Relaxed structures from a DFT study of these cases:
- MoO2Cl2 adsorbed on a full inhibitor layer of 1,2-ethanedithiol (bound by ethanedithiol + OH* → C2H5S2* + H2O; 2.7 per nm²) on amorphous Al2O3 with 7.2 OH per nm²
- the reaction [C2H5S2]* + MoO2Cl2 → Cl* + [C2H5S2]MoO2Cl at a full inhibitor layer of 1,2-ethanedithiol (bound by ethanedithiol + OH* → C2H5S2* + H2O; 2.7 per nm²) on amorphous Al2O3 with 7.2 OH per nm²
- the reaction O-H* + MoO2Cl2 → O-MoO2Cl* + HCl at a full inhibitor layer of 1,2-ethanedithiol (bound by ethanedithiol + OH* → C2H5S2* + H2O; 2.7 per nm²) on amorphous Al2O3 with 7.2 OH per nm²
- MoO2Cl2 adsorbed on a full inhibitor layer of 1,2-ethanedithiol (bound by ethanedithiol + OH* → C2H5S2* + H2O; 2.7 per nm²), less one molecule per cell, on amorphous Al2O3 with 7.2 OH per nm²
- the reaction [C2H5S2]* + MoO2Cl2 → Cl* + [C2H5S2]MoO2Cl at a full inhibitor layer of 1,2-ethanedithiol (bound by ethanedithiol + OH* → C2H5S2* + H2O; 2.7 per nm²), less one molecule per cell, on amorphous Al2O3 with 7.2 OH per nm²
- the reaction O-H* + MoO2Cl2 → O-MoO2Cl* + HCl at a full inhibitor layer of 1,2-ethanedithiol (bound by ethanedithiol + OH* → C2H5S2* + H2O; 2.7 per nm²), less one molecule per cell, on amorphous Al2O3 with 7.2 OH per nm²

They can include metastable forms and reference structures, such as a clean host or a free molecule. Learned potentials proposed many of the starting structures, and made any amorphous part.

A slab (Al36C4Cl2H22MoO61S4), relaxed in r2SCAN+rVV10 with the first 52 atoms held:
130
Lattice="10.3634 0 0 -0.0736 10.699 0 0 0 27.5" pbc="T T F"
H 0.559 4.656 6
H 9.607 0.713 6.199
H 5.632 10.403 6.731
O 0.467 5.129 6.829
O 9.748 10.666 6.761
H 9.216 6.821 7.071
O 5.081 10.394 7.52
H 5.85 3.325 7.611
H 1.074 0.032 7.696
O 8.667 6.339 7.703
O 9.895 2.857 7.856
O 7.309 9.059 7.923
O 7.394 1.112 8.008
O 5.21 2.731 8.013
O 2.407 3.369 8.13
Al 9.449 4.684 8.081
Al 1.776 5.05 8.104
O 2.843 6.349 8.106
Al 8.641 10.293 8.097
O 1.708 0.529 8.281
Al 1.059 2.227 8.485
Al 5.694 1.061 8.626
O 7.882 4.029 8.639
O 9.609 8.793 8.656
Al 8.473 2.212 8.85
Al 5.698 9.097 8.78
Al 8.071 7.672 8.858
O 3.776 9.044 9.201
Al 3.864 3.176 9.336
O 0.419 4.942 9.326
O 9.387 0.712 9.424
Al 3.141 7.388 9.432
O 4.031 1.361 9.509
O 6.329 7.542 9.528
Al 2.936 10.63 9.5
O 5.972 10.427 9.972
Al 6.879 4.149 10.114
O 0.801 2.328 10.245
O 5.134 4.168 10.174
Al 10.305 8.272 10.16
O 1.593 7.613 10.329
O 9.011 7.104 10.36
O 7.605 2.534 10.503
O 2.728 4.054 10.619
Al 0.226 0.58 10.739
O 4.096 6.629 10.674
Al 0.954 4.024 10.781
O 1.936 10.629 10.955
O 7.274 5.504 11.122
Al 5.875 6.843 11.183
O 9.971 9.604 11.252
Al 4.009 4.947 11.604
Al 5.908 10.121 11.646
Al 8.88 5.938 11.718
O 10.046 4.552 11.947
Al 8.032 1.818 12.086
Al 1.998 7.251 12.074
O 9.754 1.314 12.222
O 6.384 8.445 12.196
O 4.405 10.519 12.515
O 6.91 0.553 12.578
O 2.491 5.645 12.589
O 5.241 5.966 12.603
O 4.539 3.552 12.749
O 0.288 7.441 12.672
Al 2.563 10.4 12.687
Al 10.103 9.137 12.894
O 2.759 8.528 13.031
O 7.679 3.116 13.203
O 2.319 1.432 13.323
O 8.607 5.945 13.535
O 0.897 10.223 13.537
Al 0.414 1.204 13.718
Al 3.504 2.6 13.821
Al 6.037 3.327 13.77
Al 9.626 4.378 13.815
Al 7.085 8.492 13.874
O 8.83 8.651 13.963
Al 5.334 0.224 14.056
O 0.286 2.921 14.317
Al 2.27 5.358 14.349
Al 5.168 6.128 14.296
Al 9.983 7.036 14.438
O 5.076 1.901 14.493
O 0.549 5.507 14.513
H 1.196 3.257 14.663
O 2.663 3.747 14.806
O 6.49 7.155 14.827
O 6.593 9.975 14.793
O 6.045 4.7 14.89
O 3.532 6.594 14.853
Al 2.867 8.315 14.864
O 3.771 9.977 14.936
O 9.441 0.902 14.981
O 1.075 8.056 15.197
Al 7.627 5.644 15.318
O 8.672 4.145 15.393
Al 8.029 10.646 15.663
H 3.551 10.458 15.768
Al 9.171 2.513 15.874
O 8.944 6.809 15.934
H 0.833 8.204 16.139
O 7.599 1.57 16.338
H 8.649 7.657 16.334
O 8.384 9.401 16.813
H 2.742 2.517 16.857
H 4.511 5.646 16.905
H 5.621 8.018 16.866
H 6.935 1.806 16.989
H 0.629 0.365 17.092
S 3.371 1.418 17.338
O 1.761 5.751 17.351
S 3.33 8.36 17.41
H 9.15 9.45 17.393
S 0.137 2.696 17.649
S 6.727 5.424 17.684
C 5.03 6.119 17.738
C 4.995 7.638 17.674
O 0.551 8.239 17.819
C 0.678 0.978 17.995
H 7.356 6.357 18.424
Mo 1.48 6.953 18.497
C 2.092 0.963 18.553
H 5.361 8.055 18.614
H 0.011 0.545 18.746
H 4.573 5.757 18.656
H 2.288 10.653 18.872
H 2.176 1.636 19.407
Cl 10.253 6.011 19.868
Cl 2.917 7.084 20.335

A slab (Al36C4Cl2H22MoO61S4), relaxed in r2SCAN+rVV10 with the first 52 atoms held:
130
Lattice="10.3634 0 0 -0.0736 10.699 0 0 0 27.5" pbc="T T F"
H 0.559 4.656 6
H 9.607 0.713 6.199
H 5.632 10.403 6.731
O 0.467 5.129 6.829
O 9.748 10.666 6.761
H 9.216 6.821 7.071
O 5.081 10.394 7.52
H 5.85 3.325 7.611
H 1.074 0.032 7.696
O 8.667 6.339 7.703
O 9.895 2.857 7.856
O 7.309 9.059 7.923
O 7.394 1.112 8.008
O 5.21 2.731 8.013
O 2.407 3.369 8.13
Al 9.449 4.684 8.081
Al 1.776 5.05 8.104
O 2.843 6.349 8.106
Al 8.641 10.293 8.097
O 1.708 0.529 8.281
Al 1.059 2.227 8.485
Al 5.694 1.061 8.626
O 7.882 4.029 8.639
O 9.609 8.793 8.656
Al 8.473 2.212 8.85
Al 5.698 9.097 8.78
Al 8.071 7.672 8.858
O 3.776 9.044 9.201
Al 3.864 3.176 9.336
O 0.419 4.942 9.326
O 9.387 0.712 9.424
Al 3.141 7.388 9.432
O 4.031 1.361 9.509
O 6.329 7.542 9.528
Al 2.936 10.63 9.5
O 5.972 10.427 9.972
Al 6.879 4.149 10.114
O 0.801 2.328 10.245
O 5.134 4.168 10.174
Al 10.305 8.272 10.16
O 1.593 7.613 10.329
O 9.011 7.104 10.36
O 7.605 2.534 10.503
O 2.728 4.054 10.619
Al 0.226 0.58 10.739
O 4.096 6.629 10.674
Al 0.954 4.024 10.781
O 1.936 10.629 10.955
O 7.274 5.504 11.122
Al 5.875 6.843 11.183
O 9.971 9.604 11.252
Al 4.009 4.947 11.604
Al 5.897 10.119 11.645
Al 8.883 5.932 11.724
O 10.049 4.54 11.955
Al 8.028 1.818 12.088
Al 1.996 7.255 12.073
O 9.752 1.324 12.215
O 6.379 8.446 12.198
O 4.393 10.517 12.519
O 6.893 0.56 12.576
O 2.491 5.649 12.584
O 5.241 5.966 12.604
O 4.547 3.551 12.733
O 0.283 7.429 12.665
Al 2.55 10.401 12.684
Al 10.099 9.127 12.895
O 2.744 8.535 13.039
O 7.685 3.121 13.202
O 2.309 1.429 13.319
O 8.603 5.925 13.541
O 0.883 10.224 13.544
Al 0.387 1.201 13.722
Al 3.508 2.593 13.791
Al 6.04 3.328 13.765
Al 9.614 4.356 13.83
Al 7.084 8.488 13.879
Al 5.346 0.22 14.049
O 8.828 8.624 13.954
Al 2.266 5.362 14.34
Al 5.168 6.128 14.298
O 0.289 2.903 14.382
Al 9.976 7.022 14.434
O 5.075 1.901 14.47
O 0.544 5.491 14.51
H 1.221 3.256 14.652
O 2.67 3.747 14.775
O 6.489 7.15 14.832
O 6.602 9.975 14.792
O 9.368 0.915 14.932
O 6.038 4.695 14.894
O 3.53 6.589 14.853
Al 2.864 8.309 14.873
O 3.825 9.93 14.964
O 1.069 8.042 15.191
Al 7.623 5.636 15.328
O 8.661 4.125 15.411
Al 8.011 10.655 15.691
Al 9.148 2.489 15.902
O 8.944 6.798 15.935
H 3.779 10.32 15.867
H 0.821 8.174 16.135
H 8.67 7.647 16.348
H 1.489 0.907 16.443
O 7.544 1.573 16.367
H 1.998 2.61 16.576
O 8.389 9.399 16.818
H 4.313 2.288 16.914
H 4.511 5.66 16.919
H 5.58 8.045 16.871
C 1.589 1.762 17.124
H 7.038 1.711 17.172
O 1.76 5.664 17.345
S 3.277 8.328 17.431
H 9.094 9.529 17.459
S 4.229 1.126 17.588
S 6.73 5.457 17.696
C 4.966 7.656 17.686
S 10.313 2.237 17.801
C 5.028 6.137 17.752
O 0.522 8.143 17.804
C 2.54 1.4 18.248
H 7.36 6.406 18.413
Mo 1.453 6.867 18.489
H 5.329 8.083 18.622
H 2.267 0.461 18.733
H 4.577 5.775 18.674
H 2.581 2.185 19.002
Cl 10.215 5.907 19.833
Cl 2.876 6.989 20.337

A slab (Al36C4H22O59S4), relaxed in r2SCAN+rVV10 with the first 52 atoms held:
125
Lattice="10.3634 0 0 -0.0736 10.699 0 0 0 27.5" pbc="T T F"
H 0.559 4.656 6
H 9.607 0.713 6.199
H 5.632 10.403 6.731
O 0.467 5.129 6.829
O 9.748 10.666 6.761
H 9.216 6.821 7.071
O 5.081 10.394 7.52
H 5.85 3.325 7.611
H 1.074 0.032 7.696
O 8.667 6.339 7.703
O 9.895 2.857 7.856
O 7.309 9.059 7.923
O 7.394 1.112 8.008
O 5.21 2.731 8.013
O 2.407 3.369 8.13
Al 9.449 4.684 8.081
Al 1.776 5.05 8.104
O 2.843 6.349 8.106
Al 8.641 10.293 8.097
O 1.708 0.529 8.281
Al 1.059 2.227 8.485
Al 5.694 1.061 8.626
O 7.882 4.029 8.639
O 9.609 8.793 8.656
Al 8.473 2.212 8.85
Al 5.698 9.097 8.78
Al 8.071 7.672 8.858
O 3.776 9.044 9.201
Al 3.864 3.176 9.336
O 0.419 4.942 9.326
O 9.387 0.712 9.424
Al 3.141 7.388 9.432
O 4.031 1.361 9.509
O 6.329 7.542 9.528
Al 2.936 10.63 9.5
O 5.972 10.427 9.972
Al 6.879 4.149 10.114
O 0.801 2.328 10.245
O 5.134 4.168 10.174
Al 10.305 8.272 10.16
O 1.593 7.613 10.329
O 9.011 7.104 10.36
O 7.605 2.534 10.503
O 2.728 4.054 10.619
Al 0.226 0.58 10.739
O 4.096 6.629 10.674
Al 0.954 4.024 10.781
O 1.936 10.629 10.955
O 7.274 5.504 11.122
Al 5.875 6.843 11.183
O 9.971 9.604 11.252
Al 4.009 4.947 11.604
Al 5.897 10.127 11.645
Al 8.884 5.931 11.721
O 10.043 4.537 11.956
Al 8.032 1.819 12.086
Al 1.991 7.266 12.081
O 9.756 1.322 12.216
O 6.376 8.447 12.19
O 4.391 10.52 12.51
O 6.902 0.562 12.571
O 2.472 5.646 12.559
O 5.241 5.96 12.602
O 4.539 3.555 12.739
O 0.273 7.43 12.672
Al 2.548 10.386 12.694
Al 10.084 9.128 12.896
O 2.733 8.529 13.07
O 7.697 3.127 13.207
O 2.299 1.422 13.325
O 8.596 5.923 13.544
O 0.876 10.21 13.555
Al 0.389 1.19 13.722
Al 3.502 2.587 13.791
Al 6.04 3.327 13.764
Al 9.585 4.346 13.828
Al 7.07 8.484 13.868
O 8.815 8.623 13.963
Al 5.322 0.212 14.059
Al 2.255 5.352 14.3
Al 5.156 6.117 14.296
O 0.265 2.895 14.389
Al 9.955 7.011 14.431
O 5.077 1.903 14.461
O 0.533 5.475 14.521
H 1.197 3.258 14.653
O 2.644 3.738 14.771
O 3.516 6.557 14.836
O 6.483 7.142 14.815
O 6.598 9.969 14.783
O 9.368 0.903 14.925
O 6.031 4.688 14.901
Al 2.861 8.306 14.936
O 3.837 9.958 14.935
O 1.033 7.989 15.224
Al 7.6 5.637 15.341
O 8.646 4.129 15.43
Al 8.004 10.649 15.67
Al 9.156 2.483 15.884
O 8.932 6.797 15.949
H 3.787 10.257 15.87
H 0.96 7.839 16.178
H 8.659 7.654 16.342
O 7.551 1.569 16.353
H 1.945 2.272 16.351
H 1.456 0.592 16.688
H 5.429 8.132 16.674
H 4.36 2.37 16.844
O 8.411 9.429 16.839
H 4.401 5.77 16.98
C 1.584 1.59 17.119
H 7.003 1.726 17.126
S 3.089 8.36 17.321
C 4.834 7.829 17.535
H 9 9.702 17.547
S 4.291 1.24 17.571
S 6.645 5.647 17.734
S -0.013 2.225 17.772
C 4.926 6.326 17.757
C 2.612 1.542 18.236
H 7.266 6.703 18.289
H 5.231 8.353 18.407
H 4.489 6.045 18.715
H 2.625 2.476 18.796
H 2.422 0.721 18.929

A slab (Al36C4H22O59S4), relaxed in r2SCAN+rVV10 with the first 52 atoms held:
125
Lattice="10.3634 0 0 -0.0736 10.699 0 0 0 27.5" pbc="T T F"
H 0.559 4.656 6
H 9.607 0.713 6.199
H 5.632 10.403 6.731
O 0.467 5.129 6.829
O 9.748 10.666 6.761
H 9.216 6.821 7.071
O 5.081 10.394 7.52
H 5.85 3.325 7.611
H 1.074 0.032 7.696
O 8.667 6.339 7.703
O 9.895 2.857 7.856
O 7.309 9.059 7.923
O 7.394 1.112 8.008
O 5.21 2.731 8.013
O 2.407 3.369 8.13
Al 9.449 4.684 8.081
Al 1.776 5.05 8.104
O 2.843 6.349 8.106
Al 8.641 10.293 8.097
O 1.708 0.529 8.281
Al 1.059 2.227 8.485
Al 5.694 1.061 8.626
O 7.882 4.029 8.639
O 9.609 8.793 8.656
Al 8.473 2.212 8.85
Al 5.698 9.097 8.78
Al 8.071 7.672 8.858
O 3.776 9.044 9.201
Al 3.864 3.176 9.336
O 0.419 4.942 9.326
O 9.387 0.712 9.424
Al 3.141 7.388 9.432
O 4.031 1.361 9.509
O 6.329 7.542 9.528
Al 2.936 10.63 9.5
O 5.972 10.427 9.972
Al 6.879 4.149 10.114
O 0.801 2.328 10.245
O 5.134 4.168 10.174
Al 10.305 8.272 10.16
O 1.593 7.613 10.329
O 9.011 7.104 10.36
O 7.605 2.534 10.503
O 2.728 4.054 10.619
Al 0.226 0.58 10.739
O 4.096 6.629 10.674
Al 0.954 4.024 10.781
O 1.936 10.629 10.955
O 7.274 5.504 11.122
Al 5.875 6.843 11.183
O 9.971 9.604 11.252
Al 4.009 4.947 11.604
Al 5.905 10.126 11.644
Al 8.88 5.936 11.718
O 10.043 4.549 11.949
Al 8.034 1.82 12.086
Al 1.993 7.266 12.082
O 9.754 1.312 12.225
O 6.38 8.446 12.188
O 4.401 10.523 12.502
O 6.911 0.557 12.573
O 2.472 5.645 12.56
O 5.243 5.958 12.6
O 0.279 7.444 12.68
Al 2.561 10.388 12.703
O 4.531 3.554 12.753
Al 10.089 9.14 12.895
O 2.745 8.526 13.065
O 7.685 3.121 13.207
O 2.307 1.428 13.324
O 8.601 5.942 13.537
O 0.887 10.212 13.553
Al 0.412 1.199 13.722
Al 3.498 2.593 13.824
Al 6.035 3.328 13.768
Al 9.603 4.371 13.819
Al 7.073 8.489 13.863
O 8.817 8.65 13.968
Al 5.318 0.22 14.055
O 0.266 2.916 14.329
Al 2.259 5.352 14.305
Al 5.157 6.12 14.293
Al 9.964 7.027 14.434
O 5.079 1.905 14.487
O 0.539 5.495 14.522
H 1.181 3.258 14.664
O 2.639 3.744 14.793
O 3.52 6.562 14.833
O 6.484 7.149 14.81
O 6.59 9.974 14.782
O 6.038 4.695 14.897
Al 2.867 8.312 14.932
O 3.791 10 14.906
O 9.436 0.899 14.983
O 1.039 8.005 15.233
Al 7.603 5.648 15.332
O 8.655 4.15 15.411
Al 8.017 10.647 15.645
H 3.614 10.39 15.79
Al 9.167 2.513 15.869
O 8.93 6.81 15.945
H 0.98 7.835 16.186
O 7.593 1.568 16.333
H 8.645 7.668 16.327
H 5.46 8.101 16.676
O 8.391 9.421 16.823
H 6.883 1.82 16.927
H 2.803 2.602 16.877
H 4.41 5.74 16.967
H 0.709 0.382 17.066
S 3.429 1.497 17.339
S 3.122 8.356 17.309
C 4.857 7.798 17.53
H 9.03 9.63 17.507
S 0.14 2.691 17.646
S 6.651 5.611 17.721
C 4.935 6.293 17.746
C 0.741 0.988 17.976
H 7.269 6.652 18.305
H 5.253 8.314 18.408
C 2.153 1.008 18.54
H 0.088 0.533 18.729
H 4.495 6.01 18.702
H 2.445 -0.001 18.84
H 2.211 1.671 19.404

A slab (Al36C4H22O59S4), relaxed in r2SCAN+rVV10 with the first 52 atoms held:
125
Lattice="10.3634 0 0 -0.0736 10.699 0 0 0 27.5" pbc="T T F"
H 0.559 4.656 6
H 9.607 0.713 6.199
H 5.632 10.403 6.731
O 0.467 5.129 6.829
O 9.748 10.666 6.761
H 9.216 6.821 7.071
O 5.081 10.394 7.52
H 5.85 3.325 7.611
H 1.074 0.032 7.696
O 8.667 6.339 7.703
O 9.895 2.857 7.856
O 7.309 9.059 7.923
O 7.394 1.112 8.008
O 5.21 2.731 8.013
O 2.407 3.369 8.13
Al 9.449 4.684 8.081
Al 1.776 5.05 8.104
O 2.843 6.349 8.106
Al 8.641 10.293 8.097
O 1.708 0.529 8.281
Al 1.059 2.227 8.485
Al 5.694 1.061 8.626
O 7.882 4.029 8.639
O 9.609 8.793 8.656
Al 8.473 2.212 8.85
Al 5.698 9.097 8.78
Al 8.071 7.672 8.858
O 3.776 9.044 9.201
Al 3.864 3.176 9.336
O 0.419 4.942 9.326
O 9.387 0.712 9.424
Al 3.141 7.388 9.432
O 4.031 1.361 9.509
O 6.329 7.542 9.528
Al 2.936 10.63 9.5
O 5.972 10.427 9.972
Al 6.879 4.149 10.114
O 0.801 2.328 10.245
O 5.134 4.168 10.174
Al 10.305 8.272 10.16
O 1.593 7.613 10.329
O 9.011 7.104 10.36
O 7.605 2.534 10.503
O 2.728 4.054 10.619
Al 0.226 0.58 10.739
O 4.096 6.629 10.674
Al 0.954 4.024 10.781
O 1.936 10.629 10.955
O 7.274 5.504 11.122
Al 5.875 6.843 11.183
O 9.971 9.604 11.252
Al 4.009 4.947 11.604
Al 5.896 10.127 11.649
Al 8.885 5.935 11.717
O 10.045 4.544 11.955
Al 8.031 1.818 12.084
Al 1.996 7.262 12.079
O 9.753 1.327 12.212
O 6.377 8.448 12.201
O 4.393 10.508 12.531
O 6.908 0.557 12.568
O 2.474 5.64 12.56
O 5.24 5.962 12.602
O 0.268 7.415 12.649
O 4.535 3.55 12.732
Al 2.546 10.386 12.695
Al 10.096 9.119 12.896
O 2.721 8.528 13.08
O 7.687 3.131 13.195
O 2.308 1.42 13.326
O 8.596 5.921 13.543
O 0.867 10.228 13.541
Al 0.387 1.206 13.716
Al 6.034 3.323 13.748
Al 3.506 2.585 13.794
Al 9.599 4.349 13.82
Al 7.078 8.497 13.879
O 8.828 8.586 13.967
Al 5.327 0.201 14.081
O 0.285 2.918 14.346
Al 2.267 5.339 14.303
Al 5.15 6.13 14.294
Al 9.953 7.018 14.407
O 5.083 1.9 14.459
O 0.546 5.497 14.528
H 1.212 3.262 14.647
O 2.658 3.731 14.783
O 3.507 6.562 14.828
O 6.507 7.133 14.814
O 6.626 9.984 14.796
O 9.389 0.933 14.944
O 6.014 4.686 14.886
Al 2.833 8.299 14.962
O 3.851 9.943 14.972
O 0.969 8.067 15.181
Al 7.577 5.61 15.302
O 8.635 4.12 15.411
Al 8.051 10.643 15.716
Al 9.167 2.494 15.905
H 3.797 10.219 15.912
O 8.96 6.724 15.973
H 0.659 8.5 15.989
H 1.849 1.822 16.219
O 7.609 1.551 16.437
H 9.512 6.21 16.577
H 4.553 2.233 16.655
H 5.388 8.126 16.656
H 8.552 8.566 16.704
O 8.595 9.512 16.873
H 4.394 5.747 16.97
C 1.566 1.614 17.253
H 7.131 1.68 17.262
S 3.039 8.29 17.316
H 1.341 0.551 17.355
C 4.799 7.816 17.519
S 4.33 1.33 17.625
S 0.104 2.629 17.714
S 6.642 5.654 17.728
C 4.911 6.313 17.744
C 2.716 2.012 18.165
H 2.815 3.096 18.206
H 7.244 6.741 18.244
H 5.191 8.347 18.389
H 4.48 6.031 18.704
H 2.555 1.646 19.178

A slab (Al36C4Cl2H22MoO61S4), relaxed in r2SCAN+rVV10 with the first 52 atoms held:
130
Lattice="10.3634 0 0 -0.0736 10.699 0 0 0 27.5" pbc="T T F"
H 0.559 4.656 6
H 9.607 0.713 6.199
H 5.632 10.403 6.731
O 0.467 5.129 6.829
O 9.748 10.666 6.761
H 9.216 6.821 7.071
O 5.081 10.394 7.52
H 5.85 3.325 7.611
H 1.074 0.032 7.696
O 8.667 6.339 7.703
O 9.895 2.857 7.856
O 7.309 9.059 7.923
O 7.394 1.112 8.008
O 5.21 2.731 8.013
O 2.407 3.369 8.13
Al 9.449 4.684 8.081
Al 1.776 5.05 8.104
O 2.843 6.349 8.106
Al 8.641 10.293 8.097
O 1.708 0.529 8.281
Al 1.059 2.227 8.485
Al 5.694 1.061 8.626
O 7.882 4.029 8.639
O 9.609 8.793 8.656
Al 8.473 2.212 8.85
Al 5.698 9.097 8.78
Al 8.071 7.672 8.858
O 3.776 9.044 9.201
Al 3.864 3.176 9.336
O 0.419 4.942 9.326
O 9.387 0.712 9.424
Al 3.141 7.388 9.432
O 4.031 1.361 9.509
O 6.329 7.542 9.528
Al 2.936 10.63 9.5
O 5.972 10.427 9.972
Al 6.879 4.149 10.114
O 0.801 2.328 10.245
O 5.134 4.168 10.174
Al 10.305 8.272 10.16
O 1.593 7.613 10.329
O 9.011 7.104 10.36
O 7.605 2.534 10.503
O 2.728 4.054 10.619
Al 0.226 0.58 10.739
O 4.096 6.629 10.674
Al 0.954 4.024 10.781
O 1.936 10.629 10.955
O 7.274 5.504 11.122
Al 5.875 6.843 11.183
O 9.971 9.604 11.252
Al 4.009 4.947 11.604
Al 5.914 10.125 11.647
Al 8.879 5.927 11.717
O 10.038 4.534 11.946
Al 8.043 1.819 12.083
Al 1.995 7.261 12.089
O 9.769 1.329 12.202
O 6.385 8.44 12.187
O 4.399 10.506 12.509
O 6.93 0.55 12.568
O 2.487 5.651 12.589
O 5.244 5.966 12.604
O 4.551 3.555 12.729
O 0.279 7.453 12.684
Al 2.551 10.384 12.69
Al 10.08 9.145 12.9
O 2.742 8.53 13.073
O 7.704 3.125 13.205
O 2.306 1.424 13.301
O 8.6 5.936 13.533
O 0.882 10.212 13.565
Al 0.405 1.204 13.703
Al 3.505 2.591 13.773
Al 6.046 3.319 13.76
Al 9.589 4.346 13.819
Al 7.074 8.463 13.861
O 8.816 8.661 13.991
Al 5.293 0.202 14.065
Al 5.166 6.109 14.3
O 5.074 1.895 14.444
O 0.277 2.895 14.39
Al 2.26 5.357 14.354
Al 9.974 7.006 14.421
O 0.529 5.472 14.483
H 1.216 3.263 14.645
O 2.647 3.726 14.758
O 6.495 7.133 14.826
O 6.563 9.945 14.772
O 9.344 0.92 14.851
O 6.037 4.678 14.897
O 3.539 6.572 14.855
Al 2.878 8.307 14.927
O 3.791 9.985 14.946
O 1.075 7.96 15.265
O 8.66 4.125 15.421
Al 7.603 5.618 15.367
Al 7.986 10.679 15.568
Al 9.134 2.471 15.862
O 8.953 6.784 15.934
H 3.73 10.356 15.856
H 1.003 7.646 16.182
O 7.506 1.568 16.288
H 1.807 2.262 16.357
H 8.67 7.612 16.351
H 1.485 0.538 16.691
H 5.563 8.062 16.694
H 4.25 2.443 16.777
O 8.49 9.569 16.833
H 4.481 5.71 17.027
C 1.522 1.544 17.124
H 7.046 1.665 17.13
S 3.25 8.362 17.363
S 4.233 1.332 17.534
Cl 1.626 5.593 17.566
H 2.394 6.827 17.589
C 4.983 7.766 17.566
S 6.729 5.54 17.725
S 10.226 1.996 17.774
C 5.04 6.261 17.784
C 2.562 1.602 18.228
H 7.378 6.524 18.392
H 5.388 8.281 18.437
H 2.545 2.568 18.732
Mo 8.619 9.729 18.665
H 4.617 5.989 18.751
H 2.418 0.814 18.966
O 7.759 0.321 19.216
O 7.869 8.316 19.239
Cl 0.368 9.569 19.485

A slab (Al36C4ClH21MoO61S4), relaxed in r2SCAN+rVV10 with the first 52 atoms held:
128
Lattice="10.3634 0 0 -0.0736 10.699 0 0 0 27.5" pbc="T T F"
H 0.559 4.656 6
H 9.607 0.713 6.199
H 5.632 10.403 6.731
O 0.467 5.129 6.829
O 9.748 10.666 6.761
H 9.216 6.821 7.071
O 5.081 10.394 7.52
H 5.85 3.325 7.611
H 1.074 0.032 7.696
O 8.667 6.339 7.703
O 9.895 2.857 7.856
O 7.309 9.059 7.923
O 7.394 1.112 8.008
O 5.21 2.731 8.013
O 2.407 3.369 8.13
Al 9.449 4.684 8.081
Al 1.776 5.05 8.104
O 2.843 6.349 8.106
Al 8.641 10.293 8.097
O 1.708 0.529 8.281
Al 1.059 2.227 8.485
Al 5.694 1.061 8.626
O 7.882 4.029 8.639
O 9.609 8.793 8.656
Al 8.473 2.212 8.85
Al 5.698 9.097 8.78
Al 8.071 7.672 8.858
O 3.776 9.044 9.201
Al 3.864 3.176 9.336
O 0.419 4.942 9.326
O 9.387 0.712 9.424
Al 3.141 7.388 9.432
O 4.031 1.361 9.509
O 6.329 7.542 9.528
Al 2.936 10.63 9.5
O 5.972 10.427 9.972
Al 6.879 4.149 10.114
O 0.801 2.328 10.245
O 5.134 4.168 10.174
Al 10.305 8.272 10.16
O 1.593 7.613 10.329
O 9.011 7.104 10.36
O 7.605 2.534 10.503
O 2.728 4.054 10.619
Al 0.226 0.58 10.739
O 4.096 6.629 10.674
Al 0.954 4.024 10.781
O 1.936 10.629 10.955
O 7.274 5.504 11.122
Al 5.875 6.843 11.183
O 9.971 9.604 11.252
Al 4.009 4.947 11.604
Al 8.882 5.932 11.721
Al 5.913 10.131 11.65
O 10.041 4.536 11.956
Al 8.046 1.821 12.081
Al 1.984 7.268 12.084
O 9.771 1.337 12.202
O 6.381 8.44 12.187
O 4.397 10.508 12.516
O 6.944 0.548 12.561
O 2.464 5.645 12.555
O 5.239 5.963 12.603
O 4.54 3.556 12.741
O 0.263 7.44 12.681
Al 2.547 10.379 12.694
Al 10.073 9.136 12.902
O 2.728 8.525 13.077
O 7.705 3.127 13.209
O 2.303 1.423 13.314
O 8.597 5.933 13.542
O 0.873 10.214 13.554
Al 0.403 1.203 13.702
Al 3.501 2.588 13.79
Al 6.042 3.314 13.763
Al 9.574 4.345 13.826
Al 7.061 8.462 13.862
O 8.806 8.652 13.994
Al 5.268 0.189 14.089
Al 2.251 5.346 14.297
Al 5.152 6.106 14.299
O 0.264 2.895 14.397
Al 9.955 7.003 14.433
O 5.071 1.891 14.452
O 0.529 5.471 14.522
H 1.197 3.262 14.66
O 2.637 3.732 14.77
O 3.511 6.547 14.832
O 6.482 7.13 14.826
O 6.563 9.947 14.773
O 9.347 0.914 14.856
O 6.026 4.674 14.898
O 3.794 9.966 14.947
Al 2.852 8.293 14.951
O 1.021 7.985 15.235
O 8.647 4.124 15.435
Al 7.579 5.614 15.383
Al 7.985 10.676 15.569
Al 9.136 2.468 15.861
H 3.738 10.274 15.881
O 8.933 6.774 15.958
H 0.959 7.833 16.191
O 7.513 1.564 16.3
H 1.861 2.203 16.351
H 8.639 7.606 16.358
H 1.443 0.497 16.66
H 5.437 8.099 16.693
H 4.303 2.373 16.866
O 8.49 9.577 16.851
H 4.379 5.733 16.978
C 1.533 1.492 17.108
H 7.082 1.643 17.159
S 3.092 8.334 17.321
C 4.833 7.788 17.546
S 4.247 1.22 17.556
S 6.624 5.576 17.729
S 10.264 2.038 17.763
C 4.915 6.281 17.753
C 2.564 1.469 18.223
H 7.242 6.578 18.395
H 5.218 8.298 18.43
H 4.483 6.001 18.713
Mo 8.521 9.763 18.685
H 2.551 2.398 18.791
H 2.398 0.639 18.907
O 7.647 0.38 19.154
O 7.735 8.369 19.255
Cl 0.212 9.652 19.637
